Relaxed structures from a DFT study of the aqueous cleavage of the Si-F bond of Si(SiH3)3-F (a cluster model of silicon after a halogen's etch) by water (helped by NH3); 3 further explicit waters

They can include metastable forms and fragments. Learned potentials proposed many of the starting structures.

The reactants' complex (1 F, 20 H, 1 N, 4 O and 4 Si atoms, singlet), relaxed in B3LYP-D4 in a continuum of water:
30
pbc="F F F"
Si -1.303 0.023 -2.276
Si 0.961 0.543 -1.893
Si 1.328 2.531 -0.697
Si 2.27 -1.304 -1.26
F 1.528 0.904 -3.435
O -1.083 -2.443 0.904
N 1.936 0.173 2.55
O 0.132 -0.025 0.541
O -2.159 1.238 1.43
O -3.496 -1.153 1.145
H -1.602 0.165 -3.729
H -1.615 -1.373 -1.878
H -2.207 0.937 -1.532
H 2.328 2.336 0.384
H 0.068 3.032 -0.09
H 1.847 3.59 -1.608
H 3.221 -1.645 -2.354
H 1.423 -2.497 -1.004
H 3.065 -1.022 -0.038
H -0.568 -1.612 0.735
H -0.987 -2.963 0.093
H 2.872 0.369 2.188
H 1.708 0.929 3.2
H 2.009 -0.682 3.107
H 0.814 0.053 1.29
H -0.645 0.501 0.85
H -2.459 1.863 0.753
H -2.731 0.439 1.312
H -3.975 -1.203 0.303
H -2.682 -1.702 1.009

The products' complex (1 F, 20 H, 1 N, 4 O and 4 Si atoms, singlet), relaxed in B3LYP-D4 in a continuum of water:
30
pbc="F F F"
Si 0.581 -3.366 1.471
Si 1.048 -1.653 -0.066
Si 2.874 -0.392 0.727
Si 1.633 -2.596 -2.144
F -0.179 1.357 -1.61
O 0.617 2.865 0.378
N -2.665 2.223 -1.467
O -0.326 -0.715 -0.189
O -3.247 2.025 1.289
O -0.787 1.051 1.95
H -0.544 -4.22 1
H 0.214 -2.802 2.799
H 1.785 -4.223 1.638
H 3.177 0.744 -0.185
H 4.082 -1.258 0.808
H 2.603 0.162 2.08
H 2.84 -3.452 -1.987
H 1.938 -1.537 -3.144
H 0.528 -3.436 -2.682
H 1.584 2.854 0.434
H 0.393 2.323 -0.425
H -2.734 3.199 -1.773
H -2.953 2.151 -0.461
H -1.664 1.881 -1.572
H -3.292 1.653 -2.044
H -0.272 0.096 -0.797
H -2.384 1.641 1.6
H -3.918 1.366 1.524
H -0.232 1.752 1.534
H -0.701 0.31 1.312

An intermediate (1 F, 20 H, 1 N, 4 O and 4 Si atoms, singlet), relaxed in B3LYP-D4 in a continuum of water:
30
pbc="F F F"
Si -0.485 1.159 1.645
Si -0.477 -1.047 0.865
Si 0.301 -1.609 -1.282
Si -2.097 -2.493 1.743
F -2.205 -0.329 -0.072
O 2.574 1.941 -0.37
N -1.994 1.479 -1.972
O 0.973 -1.567 1.757
O 0.746 1.927 -2.401
O 3.233 -0.259 1.103
H -0.572 2.151 0.539
H -1.678 1.376 2.512
H 0.709 1.516 2.462
H -0.567 -1.186 -2.414
H 1.665 -1.064 -1.533
H 0.432 -3.095 -1.368
H -3.11 -1.751 2.545
H -2.832 -3.212 0.664
H -1.525 -3.541 2.642
H 2.368 2.64 0.268
H 2.787 1.144 0.181
H -2.124 0.75 -1.213
H -0.971 1.652 -2.122
H -2.451 2.355 -1.696
H -2.415 1.15 -2.847
H 1.149 -2.52 1.758
H 1.384 1.878 -1.645
H 1.096 1.311 -3.063
H 3.669 0.002 1.928
H 2.419 -0.757 1.386
